Relaxed structures: Fd-3m Ca2Ta2O7(110) on Pnma GeS(001)

1 cell of Ca2Ta2O7(110) on 2 of GeS(001), with [1-10] along [010]; the film is strained by +1.0% and −2.1% in the plane and +0.3% along its normal. The learned potential PET-MAD placed the film on the substrate, for up to three pairs of terminations. DFT then relaxed up to 6 Å on each side of the interface, with the rest of the substrate held and the rest of the film rigid, and the same atoms of each slab alone.

The strained slab of Fd-3m Ca2Ta2O7(110) alone (20 Ca, 70 O and 20 Ta atoms), relaxed in r2SCAN+rVV10:
110
Lattice="7.2042 0 0 0 10.5188 0 0 0 33.6" pbc="T T F"
O 3.162 1.002 7.172
O 6.147 1.003 7.172
Ta 4.655 0.054 7.685
Ca 1.053 10.401 7.651
O 3.304 8.971 7.936
O 6.005 8.971 7.936
O 1.052 7.99 8.964
Ca 2.829 2.505 9.295
Ca 6.481 2.505 9.293
O 4.654 7.002 9.3
O 1.054 4.181 9.377
Ta 2.935 7.889 9.45
Ta 6.373 7.889 9.45
O 4.655 0.587 9.475
O 1.053 0.999 9.451
O 4.655 3.576 9.589
O 2.47 6.397 10.67
O 6.839 6.396 10.668
O 3.183 9.113 10.816
O 6.125 9.112 10.816
Ta 1.053 5.055 10.979
Ca 4.655 5.104 11.123
Ca 1.053 0.023 11.44
Ta 4.655 10.509 11.363
O 3.243 1.183 11.714
O 6.067 1.183 11.713
O 2.446 3.826 11.689
O 6.863 3.826 11.687
O 1.053 1.785 13.11
Ta 2.837 2.605 13.111
Ta 6.473 2.605 13.11
O 4.655 3.252 13.107
O 1.053 5.833 13.087
O 4.654 6.425 13.056
Ca 2.795 7.654 13.117
Ca 6.511 7.657 13.121
O 1.053 9.083 13.117
O 4.655 9.664 13.085
O 3.258 1.241 14.511
O 6.051 1.24 14.508
O 2.449 3.863 14.513
O 6.86 3.865 14.51
Ta 1.053 5.181 14.937
Ca 4.654 5.186 14.938
Ca 1.053 10.44 14.937
Ta 4.654 10.443 14.936
O 2.447 6.502 15.363
O 6.862 6.503 15.361
O 3.26 9.123 15.361
O 6.051 9.123 15.361
O 4.657 0.638 16.782
O 1.053 1.224 16.782
Ca 2.855 2.552 16.783
Ca 6.454 2.552 16.78
O 4.655 3.882 16.782
O 1.05 4.467 16.781
O 4.655 7.068 16.779
Ta 2.853 7.813 16.781
Ta 6.456 7.813 16.781
O 1.052 8.559 16.784
O 2.449 6.5 18.199
O 6.86 6.5 18.201
O 3.258 9.124 18.201
O 6.051 9.123 18.204
Ta 1.052 5.184 18.626
Ca 4.655 5.18 18.628
Ca 1.052 10.446 18.629
Ta 4.655 10.441 18.627
O 3.26 1.243 19.052
O 6.049 1.242 19.053
O 2.449 3.864 19.051
O 6.862 3.863 19.052
O 1.053 1.809 20.47
Ta 2.854 2.554 20.472
Ta 6.455 2.554 20.472
O 4.654 3.3 20.475
O 1.055 5.898 20.473
O 4.655 6.483 20.473
Ca 2.852 7.811 20.47
Ca 6.457 7.812 20.474
O 1.053 9.141 20.472
O 4.652 9.726 20.472
O 3.23 1.172 21.875
O 6.077 1.173 21.872
O 2.442 3.819 21.863
O 6.867 3.818 21.862
Ca 1.052 0.055 22.169
Ta 4.654 10.513 22.24
Ca 4.655 5.107 22.381
Ta 1.054 5.073 22.524
O 3.197 9.113 22.74
O 6.112 9.112 22.738
O 2.476 6.407 22.906
O 6.835 6.409 22.904
O 4.652 3.59 23.954
O 4.659 0.599 24.103
O 1.051 1.048 24.134
O 1.05 4.215 24.15
Ta 2.937 7.891 24.119
Ta 6.372 7.89 24.118
Ca 2.806 2.566 24.298
Ca 6.498 2.565 24.292
O 4.656 7.004 24.296
O 1.054 8.004 24.607
O 3.304 8.982 25.632
O 6.01 8.985 25.631
Ta 4.656 0.069 25.899
Ca 1.051 10.42 25.921
O 3.16 1.013 26.411
O 6.147 1.015 26.424
